Relaxed crystal structures

Ce2In (P63/mmc), relaxed in r2SCAN:
{"group": "P6_3/mmc", "cell": {"a": 5.587, "c": 6.732}, "sites": [["Ce", "2a", 0, 0, 0], ["Ce", "2c", "1/3", "2/3", 0.25], ["In", "2d", "1/3", "2/3", 0.75]]}
